Relaxed structures from a DFT study of the aqueous cleavage of the Zr-O bond of ZrF3-OZr(OH)3 (a cluster model of ZrO2) by HCl; 3 further explicit waters, its parts already together

They can include metastable forms and fragments. Learned potentials proposed many of the starting structures.

The reactants' complex (1 Cl, 3 F, 10 H, 7 O and 2 Zr atoms, singlet), relaxed in B3LYP-D4 in a continuum of water:
23
pbc="F F F"
O 0.773 1.939 -0.719
Zr -0.142 0.796 0.684
O -1.483 -0.846 1.72
O -2.276 1.612 0.35
O 1.332 -0.555 0.828
Zr 2.339 -1.633 -0.42
F 4.313 -1.513 -0.281
F 1.03 -2.171 -1.839
F 2.273 -3.415 0.445
Cl -3.96 -0.926 -0.277
O 0.044 1.861 2.285
O 2.545 0.248 -1.687
O -0.966 -0.357 -1.178
H 1.098 2.839 -0.564
H -2.331 -1.019 1.242
H -2.977 0.943 0.13
H 1.896 0.975 -1.428
H -0.112 2.368 3.09
H -1.882 -0.711 -1.09
H -1.047 -1.71 1.807
H -0.401 -1.086 -1.514
H -2.637 2.154 1.072
H 2.57 0.206 -2.656

The products' complex (1 Cl, 3 F, 10 H, 7 O and 2 Zr atoms, singlet), relaxed in B3LYP-D4 in a continuum of water:
23
pbc="F F F"
O -1.499 -0.784 -1.243
Zr -0.429 -2.054 -0.036
O -1.36 -3.441 1.073
O -1.369 -0.641 1.534
O 1.305 -1.255 0.708
Zr 0.241 2.866 0.03
F -0.948 4.258 -0.693
F 0.865 3.939 1.552
F -1.32 1.927 0.883
Cl 2.121 3.523 -1.476
O 0.346 -3.198 -1.401
O 1.505 1.286 0.943
O -0.143 1.367 -1.55
H -1.834 -1.1 -2.096
H -1.261 -4.389 0.9
H -1.374 0.326 1.333
H 0.47 1.216 -2.286
H 2.152 -1.632 0.424
H -0.717 0.521 -1.446
H 2.149 1.474 1.643
H 1.432 0.268 0.842
H -1.067 -0.73 2.452
H 0.734 -3.746 -2.091

An intermediate (1 Cl, 3 F, 10 H, 7 O and 2 Zr atoms, singlet), relaxed in B3LYP-D4 in a continuum of water:
23
pbc="F F F"
O 1.028 1.861 2.072
Zr 0.238 0.383 1.024
O 1.859 -0.919 2.018
O -0.296 -1.739 0.36
O 1.067 0.556 -0.739
Zr 0.665 0.278 -2.671
F 1.297 2.104 -3.198
F 2.35 -0.585 -3.272
F -0.132 -1.578 -2.228
Cl -0.485 0.06 -4.974
O -1.566 1.111 0.452
O -1.367 1.16 -2.143
O -0.924 -0.403 2.895
H 1.288 2.059 2.981
H 2.702 -0.512 2.275
H -0.308 -1.815 -0.632
H -0.511 -1.083 3.453
H 2.067 -1.795 1.654
H -1.853 -0.666 2.792
H -1.59 1.186 -1.159
H -2.173 0.944 -2.635
H -1.103 -2.158 0.699
H -2.25 1.55 0.976

An intermediate (1 Cl, 3 F, 10 H, 7 O and 2 Zr atoms, singlet), relaxed in B3LYP-D4 in a continuum of water:
23
pbc="F F F"
O 0.587 0.289 2.037
Zr 0.521 1.391 0.316
O -0.17 3.079 1.109
O -1.687 1.013 -0.129
O 0.606 -0.54 -0.762
Zr -0.229 -2.491 -0.615
F 1.609 -3.216 -0.825
F -2.025 -1.558 -0.351
F -0.645 -2.772 -2.524
Cl -1.162 -4.687 0.139
O 2.427 1.831 0.049
O 0.134 -2.176 1.568
O 0.273 2.255 -1.835
H 0.279 0.633 2.888
H -1.052 3.404 1.331
H -2.337 1.45 0.443
H 1.021 2.164 -2.448
H 1.391 -0.53 -1.335
H -0.52 2.006 -2.338
H -0.392 -2.606 2.26
H 0.308 -1.205 1.851
H -1.953 0.061 -0.209
H 3.015 2.207 -0.619
